Relaxed structures from a DFT study of an adlayer of CHC on Cu(111)

They can include metastable forms and reference structures, such as a clean host or a free molecule. Learned potentials proposed many of the starting structures, and made any amorphous part.

A slab (C12Cu64H6), relaxed in rev-vdW-DF2 with the first 32 atoms held:
82
Lattice="10.2041 0 0 -5.102 8.837 0 0 0 25" pbc="T T F"
Cu 1.276 0.736 6
Cu 3.826 0.736 6
Cu 6.378 0.736 6
Cu 8.929 0.736 6
Cu 0 2.946 6
Cu 2.551 2.946 6
Cu 5.102 2.946 6
Cu 7.653 2.946 6
Cu -1.276 5.155 6
Cu 1.275 5.155 6
Cu 3.826 5.155 6
Cu 6.378 5.155 6
Cu -2.551 7.364 6
Cu 0 7.364 6
Cu 2.551 7.364 6
Cu 5.102 7.364 6
Cu 0 0 8.083
Cu 2.551 0 8.083
Cu 5.102 0 8.083
Cu 7.653 0 8.083
Cu -1.276 2.209 8.083
Cu 1.275 2.209 8.083
Cu 3.826 2.209 8.083
Cu 6.378 2.209 8.083
Cu -2.551 4.418 8.083
Cu 0 4.418 8.083
Cu 2.551 4.418 8.083
Cu 5.102 4.418 8.083
Cu -3.827 6.628 8.083
Cu -1.276 6.628 8.083
Cu 1.276 6.628 8.083
Cu 3.826 6.628 8.083
Cu -1.294 3.708 10.103
Cu 1.25 3.691 10.144
Cu 6.368 3.69 10.147
Cu -1.296 8.117 10.149
Cu 1.264 8.106 10.145
Cu 3.808 8.114 10.112
Cu -0.013 1.486 10.166
Cu 2.552 1.485 10.201
Cu 5.058 1.487 10.197
Cu 7.623 1.487 10.167
Cu 3.81 3.689 10.166
Cu -2.576 5.915 10.199
Cu -0.016 5.912 10.191
Cu 2.549 5.891 10.183
Cu 5.062 5.896 10.183
Cu -3.852 8.107 10.154
Cu 1.189 0.807 12.211
Cu 6.407 0.803 12.211
Cu 8.899 0.754 12.219
Cu 2.504 2.934 12.238
Cu 5.099 2.93 12.245
Cu -0.053 2.971 12.201
Cu 7.646 2.968 12.211
Cu 1.221 5.221 12.218
Cu 6.368 5.222 12.215
Cu -0.024 7.34 12.239
Cu 2.548 7.386 12.206
Cu 5.047 7.391 12.212
Cu 3.792 0.746 12.336
Cu 3.797 5.144 12.342
Cu -1.305 5.167 12.255
Cu -2.592 7.345 12.253
C -1.292 3.649 13.645
C 3.78 8.102 13.645
C 0.202 8.609 13.638
C 2.271 4.171 13.679
C 5.338 4.173 13.68
C -2.855 8.597 13.668
C 1.909 0.799 14.29
C 5.585 0.833 14.254
C 1.892 5.174 14.33
C 5.682 5.185 14.335
C -1.331 3.648 14.883
C 3.774 8.267 14.874
H 1.731 1.574 15.016
H 5.719 1.607 14.991
H 1.686 5.939 15.058
H 5.86 5.962 15.058
H 3.773 8.434 15.934
H -1.369 3.671 15.955

A slab (C12Cu64H6), relaxed in rev-vdW-DF2 with the first 32 atoms held:
82
Lattice="10.2041 0 0 -5.102 8.837 0 0 0 25" pbc="T T F"
Cu 1.276 0.736 6
Cu 3.826 0.736 6
Cu 6.378 0.736 6
Cu 8.929 0.736 6
Cu 0 2.946 6
Cu 2.551 2.946 6
Cu 5.102 2.946 6
Cu 7.653 2.946 6
Cu -1.276 5.155 6
Cu 1.275 5.155 6
Cu 3.826 5.155 6
Cu 6.378 5.155 6
Cu -2.551 7.364 6
Cu 0 7.364 6
Cu 2.551 7.364 6
Cu 5.102 7.364 6
Cu 0 0 8.083
Cu 2.551 0 8.083
Cu 5.102 0 8.083
Cu 7.653 0 8.083
Cu -1.276 2.209 8.083
Cu 1.275 2.209 8.083
Cu 3.826 2.209 8.083
Cu 6.378 2.209 8.083
Cu -2.551 4.418 8.083
Cu 0 4.418 8.083
Cu 2.551 4.418 8.083
Cu 5.102 4.418 8.083
Cu -3.827 6.628 8.083
Cu -1.276 6.628 8.083
Cu 1.276 6.628 8.083
Cu 3.826 6.628 8.083
Cu -1.295 3.709 10.131
Cu 1.243 3.691 10.149
Cu -3.855 8.108 10.146
Cu 1.268 8.105 10.141
Cu 3.806 8.117 10.115
Cu -0.014 1.48 10.165
Cu 2.55 1.484 10.201
Cu 5.057 1.485 10.198
Cu 7.62 1.48 10.168
Cu 3.809 3.689 10.15
Cu 6.373 3.687 10.151
Cu -2.578 5.919 10.196
Cu -0.018 5.92 10.193
Cu 2.546 5.891 10.186
Cu 5.062 5.893 10.185
Cu -1.297 8.115 10.152
Cu 8.894 0.737 12.242
Cu 1.2 0.795 12.213
Cu 6.387 0.792 12.215
Cu -0.02 2.948 12.199
Cu 2.518 2.935 12.228
Cu 5.082 2.932 12.229
Cu 7.612 2.944 12.214
Cu -1.307 5.233 12.248
Cu 1.219 5.227 12.226
Cu 6.363 5.222 12.219
Cu -2.602 7.365 12.242
Cu -0.012 7.371 12.237
Cu 2.548 7.383 12.205
Cu 5.05 7.384 12.203
Cu 3.795 0.749 12.344
Cu 3.797 5.136 12.337
C -1.299 3.931 13.614
C 5.364 4.145 13.682
C 2.268 4.165 13.675
C 3.799 8.095 13.66
C -2.833 8.603 13.673
C 0.225 8.61 13.666
C -1.287 2.7 13.969
C 1.967 0.811 14.301
C 5.625 0.771 14.362
C 1.827 5.104 14.376
C 5.78 5.088 14.391
H 8.929 1.922 14.722
C 3.795 7.978 14.894
H 1.834 1.593 15.03
H 5.768 1.541 15.099
H 1.552 5.825 15.126
H 6.042 5.814 15.139
H 3.791 7.866 15.962

A slab (C12Cu64H6), relaxed in rev-vdW-DF2 with the first 32 atoms held:
82
Lattice="10.2041 0 0 -5.102 8.837 0 0 0 25" pbc="T T F"
Cu 1.276 0.736 6
Cu 3.826 0.736 6
Cu 6.378 0.736 6
Cu 8.929 0.736 6
Cu 0 2.946 6
Cu 2.551 2.946 6
Cu 5.102 2.946 6
Cu 7.653 2.946 6
Cu -1.276 5.155 6
Cu 1.275 5.155 6
Cu 3.826 5.155 6
Cu 6.378 5.155 6
Cu -2.551 7.364 6
Cu 0 7.364 6
Cu 2.551 7.364 6
Cu 5.102 7.364 6
Cu 0 0 8.083
Cu 2.551 0 8.083
Cu 5.102 0 8.083
Cu 7.653 0 8.083
Cu -1.276 2.209 8.083
Cu 1.275 2.209 8.083
Cu 3.826 2.209 8.083
Cu 6.378 2.209 8.083
Cu -2.551 4.418 8.083
Cu 0 4.418 8.083
Cu 2.551 4.418 8.083
Cu 5.102 4.418 8.083
Cu -3.827 6.628 8.083
Cu -1.276 6.628 8.083
Cu 1.276 6.628 8.083
Cu 3.826 6.628 8.083
Cu -1.295 3.698 10.148
Cu 1.266 3.687 10.146
Cu 3.809 3.695 10.112
Cu -3.85 8.11 10.145
Cu 1.267 8.107 10.147
Cu 3.809 8.126 10.104
Cu -0.015 1.494 10.192
Cu 2.55 1.473 10.184
Cu 5.063 1.476 10.184
Cu 7.629 1.496 10.2
Cu 6.353 3.689 10.153
Cu -2.549 5.904 10.2
Cu -0.043 5.905 10.198
Cu 2.522 5.905 10.168
Cu 5.09 5.904 10.166
Cu -1.291 8.107 10.165
Cu 1.222 0.804 12.218
Cu 6.368 0.801 12.217
Cu -0.022 2.924 12.241
Cu 2.552 2.967 12.209
Cu 5.051 2.97 12.209
Cu 1.306 5.222 12.212
Cu 3.799 5.171 12.22
Cu 6.293 5.224 12.21
Cu -0.001 7.348 12.243
Cu -2.595 7.351 12.239
Cu 2.547 7.386 12.212
Cu 5.052 7.388 12.2
Cu 3.801 0.724 12.342
Cu 8.902 0.747 12.256
Cu 7.614 2.922 12.252
Cu -1.305 5.163 12.337
C 3.791 3.682 13.645
C 0.22 4.188 13.644
C 3.815 8.068 13.645
C 7.369 4.183 13.661
C -2.823 8.596 13.676
C 0.247 8.583 13.684
C 1.898 0.763 14.325
C 0.523 5.228 14.282
C 7.05 5.238 14.269
C 5.698 0.746 14.353
C 3.806 3.835 14.875
C 3.785 8.057 14.884
H -3.317 6.016 14.995
H 0.675 5.999 15.018
H 1.691 1.528 15.053
H 5.886 1.519 15.077
H 3.822 3.99 15.937
H 3.755 8.07 15.956

A slab (C12Cu64H6), relaxed in rev-vdW-DF2 with the first 32 atoms held:
82
Lattice="10.2041 0 0 -5.102 8.837 0 0 0 25" pbc="T T F"
Cu 1.276 0.736 6
Cu 3.826 0.736 6
Cu 6.378 0.736 6
Cu 8.929 0.736 6
Cu 0 2.946 6
Cu 2.551 2.946 6
Cu 5.102 2.946 6
Cu 7.653 2.946 6
Cu -1.276 5.155 6
Cu 1.275 5.155 6
Cu 3.826 5.155 6
Cu 6.378 5.155 6
Cu -2.551 7.364 6
Cu 0 7.364 6
Cu 2.551 7.364 6
Cu 5.102 7.364 6
Cu 0 0 8.083
Cu 2.551 0 8.083
Cu 5.102 0 8.083
Cu 7.653 0 8.083
Cu -1.276 2.209 8.083
Cu 1.275 2.209 8.083
Cu 3.826 2.209 8.083
Cu 6.378 2.209 8.083
Cu -2.551 4.418 8.083
Cu 0 4.418 8.083
Cu 2.551 4.418 8.083
Cu 5.102 4.418 8.083
Cu -3.827 6.628 8.083
Cu -1.276 6.628 8.083
Cu 1.276 6.628 8.083
Cu 3.826 6.628 8.083
Cu 5.101 1.468 10.147
Cu -3.87 8.098 10.139
Cu -0.009 1.486 10.151
Cu 2.525 1.492 10.169
Cu 7.612 1.502 10.172
Cu -1.291 3.689 10.156
Cu 1.269 3.682 10.171
Cu 3.793 3.712 10.159
Cu 6.342 3.693 10.152
Cu -2.567 5.909 10.156
Cu -0.026 5.895 10.176
Cu 2.507 5.917 10.169
Cu 5.099 5.912 10.174
Cu -1.294 8.126 10.171
Cu 1.278 8.099 10.162
Cu 3.806 8.094 10.166
Cu 8.896 0.778 12.144
Cu 1.23 0.726 12.211
Cu 3.798 0.763 12.231
Cu -0.054 2.892 12.225
Cu 5.065 2.952 12.21
Cu -1.268 5.202 12.231
Cu 1.268 5.177 12.228
Cu 3.802 5.174 12.191
Cu 6.295 5.172 12.203
Cu -2.591 7.379 12.199
Cu -0.07 7.363 12.206
Cu 6.388 0.745 12.263
Cu 7.598 2.912 12.256
Cu 2.529 2.962 12.334
Cu 2.55 7.416 12.36
Cu 5.074 7.424 12.398
C -2.42 4.579 13.596
C 3.948 2.205 13.683
C 1.012 3.973 13.683
C 3.843 6.505 13.71
C -3.658 8.26 13.698
C 1.069 8.262 13.667
C 6.749 3.975 14.026
C 0.601 3.002 14.36
C 0.397 7.508 14.406
H 6.046 3.599 14.755
C 3.732 6.026 14.846
C 3.926 2.035 14.909
C -3.381 8.136 14.899
H 0.396 2.247 15.098
H -0.042 6.895 15.173
H 3.598 5.614 15.828
H -3.167 7.986 15.939
H 3.875 1.854 15.965

A slab (C14Cu64H7), relaxed in rev-vdW-DF2 with the first 32 atoms held:
85
Lattice="10.2041 0 0 -5.102 8.837 0 0 0 25" pbc="T T F"
Cu 1.276 0.736 6
Cu 3.826 0.736 6
Cu 6.378 0.736 6
Cu 8.929 0.736 6
Cu 0 2.946 6
Cu 2.551 2.946 6
Cu 5.102 2.946 6
Cu 7.653 2.946 6
Cu -1.276 5.155 6
Cu 1.275 5.155 6
Cu 3.826 5.155 6
Cu 6.378 5.155 6
Cu -2.551 7.364 6
Cu 0 7.364 6
Cu 2.551 7.364 6
Cu 5.102 7.364 6
Cu 0 0 8.083
Cu 2.551 0 8.083
Cu 5.102 0 8.083
Cu 7.653 0 8.083
Cu -1.276 2.209 8.083
Cu 1.275 2.209 8.083
Cu 3.826 2.209 8.083
Cu 6.378 2.209 8.083
Cu -2.551 4.418 8.083
Cu 0 4.418 8.083
Cu 2.551 4.418 8.083
Cu 5.102 4.418 8.083
Cu -3.827 6.628 8.083
Cu -1.276 6.628 8.083
Cu 1.276 6.628 8.083
Cu 3.826 6.628 8.083
Cu 2.555 1.467 10.143
Cu 2.516 5.88 10.13
Cu 5.099 5.881 10.144
Cu -3.855 8.134 10.124
Cu 1.283 8.106 10.131
Cu 3.819 8.101 10.148
Cu -0.01 1.522 10.177
Cu 5.072 1.492 10.164
Cu 7.615 1.51 10.177
Cu -1.293 3.69 10.205
Cu 1.235 3.692 10.197
Cu 3.806 3.685 10.152
Cu 6.391 3.708 10.217
Cu -2.559 5.89 10.16
Cu 0.002 5.919 10.168
Cu -1.313 8.12 10.171
Cu 6.349 0.724 12.194
Cu 8.909 0.655 12.158
Cu 1.257 0.759 12.201
Cu 2.538 2.926 12.187
Cu 5.044 2.952 12.203
Cu 3.809 5.147 12.172
Cu -1.3 5.277 12.193
Cu 2.535 7.34 12.2
Cu -2.595 7.406 12.191
Cu -0.033 7.413 12.2
Cu 5.09 7.365 12.198
Cu 1.318 5.156 12.344
Cu 3.784 0.749 12.423
Cu 7.624 2.987 12.41
Cu 6.377 5.211 12.385
Cu -0.032 2.988 12.48
C 2.351 1.609 13.69
C 8.801 1.969 13.67
C 6.236 3.686 13.7
C -0.052 4.611 13.696
C 2.767 5.993 13.666
C -3.832 6.892 13.686
C 0.14 8.766 13.686
C 8.9 0.965 14.408
C -0.837 5.265 14.414
C 5.354 3.287 14.484
C 2.112 1.788 14.892
C 2.953 5.964 14.89
C -3.836 7.095 14.908
C 0.315 8.636 14.904
H 8.987 0.188 15.147
H -1.45 5.78 15.132
H 4.65 2.95 15.223
H 1.868 1.95 15.925
H 3.095 5.914 15.952
H -3.84 7.269 15.967
H 0.468 8.527 15.96

A slab (C14Cu64H7), relaxed in rev-vdW-DF2 with the first 32 atoms held:
85
Lattice="10.2041 0 0 -5.102 8.837 0 0 0 25" pbc="T T F"
Cu 1.276 0.736 6
Cu 3.826 0.736 6
Cu 6.378 0.736 6
Cu 8.929 0.736 6
Cu 0 2.946 6
Cu 2.551 2.946 6
Cu 5.102 2.946 6
Cu 7.653 2.946 6
Cu -1.276 5.155 6
Cu 1.275 5.155 6
Cu 3.826 5.155 6
Cu 6.378 5.155 6
Cu -2.551 7.364 6
Cu 0 7.364 6
Cu 2.551 7.364 6
Cu 5.102 7.364 6
Cu 0 0 8.083
Cu 2.551 0 8.083
Cu 5.102 0 8.083
Cu 7.653 0 8.083
Cu -1.276 2.209 8.083
Cu 1.275 2.209 8.083
Cu 3.826 2.209 8.083
Cu 6.378 2.209 8.083
Cu -2.551 4.418 8.083
Cu 0 4.418 8.083
Cu 2.551 4.418 8.083
Cu 5.102 4.418 8.083
Cu -3.827 6.628 8.083
Cu -1.276 6.628 8.083
Cu 1.276 6.628 8.083
Cu 3.826 6.628 8.083
Cu 0.006 1.486 10.145
Cu 7.647 1.484 10.147
Cu -1.284 3.723 10.13
Cu 6.375 3.676 10.132
Cu 2.557 5.896 10.143
Cu 3.782 8.112 10.123
Cu 2.534 1.453 10.216
Cu 5.048 1.491 10.177
Cu 1.261 3.704 10.152
Cu 3.794 3.702 10.164
Cu -2.577 5.88 10.168
Cu -0.03 5.926 10.195
Cu 5.065 5.92 10.172
Cu -3.831 8.112 10.159
Cu -1.292 8.117 10.207
Cu 1.226 8.09 10.177
Cu 6.435 0.802 12.157
Cu 8.918 0.755 12.198
Cu -0.006 2.974 12.174
Cu 2.513 3.005 12.201
Cu 5.096 2.985 12.195
Cu 7.664 2.98 12.201
Cu 1.284 5.187 12.187
Cu 6.316 5.167 12.202
Cu -2.673 7.334 12.191
Cu 2.52 7.379 12.201
Cu 5.04 7.392 12.193
Cu -1.258 5.131 12.34
Cu 1.225 0.718 12.378
Cu 3.771 0.751 12.414
Cu 3.792 5.196 12.421
Cu -0.052 7.383 12.485
C 5.242 0.251 13.673
C 2.47 1.603 13.698
C -1.258 3.457 13.667
C 5.229 4.347 13.686
C 2.321 6.01 13.69
C -1.467 6.595 13.695
C 4.859 8.711 13.688
C 6.162 0.671 14.409
C -2.441 6.935 14.401
C 2.359 2.582 14.464
C -1.151 3.336 14.895
C 5.412 4.244 14.906
C 2.07 6.144 14.896
C 4.696 8.664 14.914
H 6.88 0.988 15.144
H -3.203 7.195 15.114
H 2.283 3.364 15.197
H 1.832 6.289 15.932
H -1.049 3.272 15.96
H 5.563 4.152 15.964
H 4.564 8.637 15.979

A slab (C14Cu64H7), relaxed in rev-vdW-DF2 with the first 32 atoms held:
85
Lattice="10.2041 0 0 -5.102 8.837 0 0 0 25" pbc="T T F"
Cu 1.276 0.736 6
Cu 3.826 0.736 6
Cu 6.378 0.736 6
Cu 8.929 0.736 6
Cu 0 2.946 6
Cu 2.551 2.946 6
Cu 5.102 2.946 6
Cu 7.653 2.946 6
Cu -1.276 5.155 6
Cu 1.275 5.155 6
Cu 3.826 5.155 6
Cu 6.378 5.155 6
Cu -2.551 7.364 6
Cu 0 7.364 6
Cu 2.551 7.364 6
Cu 5.102 7.364 6
Cu 0 0 8.083
Cu 2.551 0 8.083
Cu 5.102 0 8.083
Cu 7.653 0 8.083
Cu -1.276 2.209 8.083
Cu 1.275 2.209 8.083
Cu 3.826 2.209 8.083
Cu 6.378 2.209 8.083
Cu -2.551 4.418 8.083
Cu 0 4.418 8.083
Cu 2.551 4.418 8.083
Cu 5.102 4.418 8.083
Cu -3.827 6.628 8.083
Cu -1.276 6.628 8.083
Cu 1.276 6.628 8.083
Cu 3.826 6.628 8.083
Cu 2.553 1.466 10.143
Cu 2.514 5.879 10.13
Cu 5.098 5.88 10.144
Cu -3.856 8.133 10.124
Cu 1.282 8.106 10.131
Cu 3.817 8.1 10.148
Cu -0.012 1.521 10.177
Cu 5.071 1.491 10.164
Cu 7.613 1.51 10.177
Cu -1.295 3.689 10.205
Cu 1.233 3.691 10.197
Cu 3.804 3.684 10.152
Cu 6.389 3.708 10.216
Cu -2.56 5.889 10.16
Cu 0 5.919 10.168
Cu -1.315 8.12 10.171
Cu 6.345 0.723 12.196
Cu 8.906 0.654 12.157
Cu 1.254 0.757 12.201
Cu 2.534 2.924 12.187
Cu 5.04 2.951 12.202
Cu 3.805 5.146 12.173
Cu -1.304 5.276 12.193
Cu 2.532 7.339 12.2
Cu -2.598 7.405 12.192
Cu -0.035 7.412 12.2
Cu 5.086 7.365 12.197
Cu 1.313 5.154 12.344
Cu 3.78 0.748 12.422
Cu 7.62 2.987 12.41
Cu 6.374 5.21 12.385
Cu -0.036 2.984 12.481
C 2.347 1.61 13.69
C 8.793 1.966 13.67
C 6.231 3.687 13.699
C -0.057 4.606 13.695
C 2.761 5.992 13.667
C -3.836 6.893 13.687
C 0.135 8.765 13.686
C 8.885 0.961 14.409
C -0.846 5.259 14.412
C 5.348 3.283 14.481
C 2.102 1.783 14.892
C 2.942 5.961 14.891
C -3.85 7.091 14.909
C 0.299 8.625 14.905
H 8.965 0.183 15.147
H -1.462 5.771 15.129
H 4.645 2.941 15.218
H 1.855 1.94 15.924
H 3.079 5.908 15.954
H -3.864 7.26 15.968
H 0.439 8.506 15.962

A slab (C14Cu64H7), relaxed in rev-vdW-DF2 with the first 32 atoms held:
85
Lattice="10.2041 0 0 -5.102 8.837 0 0 0 25" pbc="T T F"
Cu 1.276 0.736 6
Cu 3.826 0.736 6
Cu 6.378 0.736 6
Cu 8.929 0.736 6
Cu 0 2.946 6
Cu 2.551 2.946 6
Cu 5.102 2.946 6
Cu 7.653 2.946 6
Cu -1.276 5.155 6
Cu 1.275 5.155 6
Cu 3.826 5.155 6
Cu 6.378 5.155 6
Cu -2.551 7.364 6
Cu 0 7.364 6
Cu 2.551 7.364 6
Cu 5.102 7.364 6
Cu 0 0 8.083
Cu 2.551 0 8.083
Cu 5.102 0 8.083
Cu 7.653 0 8.083
Cu -1.276 2.209 8.083
Cu 1.275 2.209 8.083
Cu 3.826 2.209 8.083
Cu 6.378 2.209 8.083
Cu -2.551 4.418 8.083
Cu 0 4.418 8.083
Cu 2.551 4.418 8.083
Cu 5.102 4.418 8.083
Cu -3.827 6.628 8.083
Cu -1.276 6.628 8.083
Cu 1.276 6.628 8.083
Cu 3.826 6.628 8.083
Cu 7.64 1.5 10.122
Cu 6.329 3.68 10.13
Cu -0.01 5.885 10.144
Cu 5.096 5.91 10.146
Cu -0.029 1.475 10.166
Cu 2.514 1.487 10.16
Cu 5.104 1.484 10.16
Cu -1.301 3.71 10.166
Cu 1.285 3.677 10.164
Cu 3.802 3.68 10.191
Cu -2.57 5.918 10.159
Cu 2.516 5.923 10.164
Cu -3.843 8.076 10.201
Cu -1.309 8.118 10.174
Cu 1.272 8.094 10.167
Cu 3.826 8.098 10.168
Cu 3.804 5.169 12.141
Cu 1.223 0.729 12.189
Cu 6.348 0.742 12.183
Cu 3.809 0.76 12.178
Cu 8.879 0.776 12.206
Cu -0.092 2.925 12.194
Cu 7.593 2.959 12.193
Cu -1.338 5.175 12.227
Cu 1.278 5.155 12.222
Cu 6.328 5.154 12.158
Cu 0.041 7.396 12.187
Cu 2.526 2.965 12.407
Cu 5.096 2.972 12.382
Cu -2.6 7.365 12.419
Cu 2.548 7.409 12.416
Cu 5.069 7.354 12.405
C 1.1 3.751 13.646
C -1.174 6.593 13.634
C 7.581 0.384 13.691
C 3.832 2.071 13.712
C 6.604 3.825 13.671
C 3.763 6.388 13.712
C -3.874 8.272 13.74
C 0.192 3.335 14.4
C -0.246 6.954 14.393
C 6.669 4.264 14.826
C 3.641 5.821 14.806
C 7.591 0.533 14.919
C 3.93 1.691 14.886
C -3.966 8.672 14.907
H -0.511 3.046 15.162
H 0.468 7.216 15.153
H 3.532 5.305 15.741
H 6.704 4.681 15.814
H 1.052 0.187 15.917
H 4.021 1.352 15.899
H 7.608 0.649 15.986

A slab (C16Cu64H8), relaxed in rev-vdW-DF2 with the first 32 atoms held:
88
Lattice="10.2041 0 0 -5.102 8.837 0 0 0 25" pbc="T T F"
Cu 1.276 0.736 6
Cu 3.826 0.736 6
Cu 6.378 0.736 6
Cu 8.929 0.736 6
Cu 0 2.946 6
Cu 2.551 2.946 6
Cu 5.102 2.946 6
Cu 7.653 2.946 6
Cu -1.276 5.155 6
Cu 1.275 5.155 6
Cu 3.826 5.155 6
Cu 6.378 5.155 6
Cu -2.551 7.364 6
Cu 0 7.364 6
Cu 2.551 7.364 6
Cu 5.102 7.364 6
Cu 0 0 8.083
Cu 2.551 0 8.083
Cu 5.102 0 8.083
Cu 7.653 0 8.083
Cu -1.276 2.209 8.083
Cu 1.275 2.209 8.083
Cu 3.826 2.209 8.083
Cu 6.378 2.209 8.083
Cu -2.551 4.418 8.083
Cu 0 4.418 8.083
Cu 2.551 4.418 8.083
Cu 5.102 4.418 8.083
Cu -3.827 6.628 8.083
Cu -1.276 6.628 8.083
Cu 1.276 6.628 8.083
Cu 3.826 6.628 8.083
Cu -1.305 3.697 10.146
Cu 1.266 3.7 10.143
Cu 3.797 3.697 10.146
Cu 6.368 3.7 10.142
Cu -3.836 8.118 10.142
Cu -1.305 8.116 10.146
Cu 1.266 8.118 10.143
Cu 3.797 8.115 10.146
Cu -0.021 1.485 10.185
Cu 2.532 1.459 10.176
Cu 5.08 1.485 10.185
Cu 7.634 1.459 10.175
Cu -2.57 5.878 10.176
Cu -0.022 5.903 10.185
Cu 2.532 5.877 10.176
Cu 5.081 5.903 10.185
Cu -0.031 2.98 12.169
Cu 2.521 2.957 12.166
Cu 5.071 2.981 12.168
Cu 7.623 2.955 12.166
Cu -2.581 7.375 12.166
Cu -0.031 7.399 12.169
Cu 2.521 7.373 12.167
Cu 5.071 7.4 12.169
Cu 1.249 0.76 12.355
Cu 3.789 0.762 12.351
Cu 6.351 0.76 12.353
Cu 8.89 0.761 12.35
Cu -1.314 5.18 12.351
Cu 1.249 5.179 12.355
Cu 3.789 5.181 12.351
Cu 6.352 5.178 12.353
C 2.512 1.648 13.69
C 7.614 1.65 13.691
C -0.03 4.291 13.68
C 5.072 4.29 13.68
C -2.589 6.066 13.69
C 2.512 6.07 13.692
C -0.031 8.71 13.68
C 5.074 8.707 13.681
C 7.62 2.039 14.862
C 2.523 2.057 14.855
C -0.039 3.917 14.857
C 5.073 3.927 14.86
C -2.583 6.477 14.854
C 2.523 6.452 14.866
C -0.03 8.337 14.857
C 5.064 8.35 14.863
H 2.535 2.424 15.862
H 7.626 2.384 15.876
H -0.048 3.587 15.876
H 5.076 3.608 15.883
H -2.579 6.844 15.86
H 2.535 6.789 15.883
H -0.027 8.006 15.876
H 5.053 8.038 15.888

A slab (C16Cu64H8), relaxed in rev-vdW-DF2 with the first 32 atoms held:
88
Lattice="10.2041 0 0 -5.102 8.837 0 0 0 25" pbc="T T F"
Cu 1.276 0.736 6
Cu 3.826 0.736 6
Cu 6.378 0.736 6
Cu 8.929 0.736 6
Cu 0 2.946 6
Cu 2.551 2.946 6
Cu 5.102 2.946 6
Cu 7.653 2.946 6
Cu -1.276 5.155 6
Cu 1.275 5.155 6
Cu 3.826 5.155 6
Cu 6.378 5.155 6
Cu -2.551 7.364 6
Cu 0 7.364 6
Cu 2.551 7.364 6
Cu 5.102 7.364 6
Cu 0 0 8.083
Cu 2.551 0 8.083
Cu 5.102 0 8.083
Cu 7.653 0 8.083
Cu -1.276 2.209 8.083
Cu 1.275 2.209 8.083
Cu 3.826 2.209 8.083
Cu 6.378 2.209 8.083
Cu -2.551 4.418 8.083
Cu 0 4.418 8.083
Cu 2.551 4.418 8.083
Cu 5.102 4.418 8.083
Cu -3.827 6.628 8.083
Cu -1.276 6.628 8.083
Cu 1.276 6.628 8.083
Cu 3.826 6.628 8.083
Cu -0.011 1.49 10.143
Cu 2.52 1.487 10.147
Cu 5.091 1.49 10.143
Cu 7.622 1.487 10.147
Cu -2.582 5.905 10.147
Cu -0.011 5.908 10.143
Cu 2.52 5.905 10.147
Cu 5.091 5.908 10.143
Cu -1.298 3.693 10.185
Cu 1.255 3.667 10.175
Cu 3.804 3.693 10.185
Cu 6.357 3.667 10.175
Cu -3.847 8.085 10.175
Cu -1.298 8.111 10.185
Cu 1.255 8.085 10.175
Cu 3.804 8.111 10.185
Cu 1.243 0.743 12.168
Cu 6.345 0.744 12.167
Cu 3.793 0.768 12.168
Cu 8.895 0.768 12.168
Cu -1.309 5.186 12.168
Cu 1.243 5.162 12.167
Cu 3.793 5.186 12.168
Cu 6.345 5.162 12.167
Cu -0.029 2.967 12.354
Cu 2.51 2.969 12.35
Cu 5.073 2.967 12.354
Cu 7.612 2.969 12.35
Cu -2.592 7.387 12.351
Cu -0.029 7.386 12.353
Cu 2.51 7.387 12.351
Cu 5.073 7.386 12.354
C 3.794 2.08 13.679
C 8.896 2.08 13.679
C 1.234 3.858 13.693
C 6.336 3.858 13.693
C -1.308 6.499 13.678
C 3.794 6.499 13.678
C -3.868 8.277 13.693
C 1.234 8.277 13.693
C 3.786 1.696 14.852
C 8.888 1.694 14.851
C 1.24 4.23 14.87
C 6.343 4.231 14.87
C -1.315 6.112 14.851
C 3.787 6.111 14.851
C -3.862 8.648 14.87
C 1.239 8.649 14.87
H 1.245 0.139 15.89
H 6.344 0.141 15.89
H 3.777 1.357 15.868
H 8.88 1.351 15.866
H 1.246 4.559 15.89
H 6.349 4.559 15.889
H -1.32 5.768 15.865
H 3.781 5.767 15.865
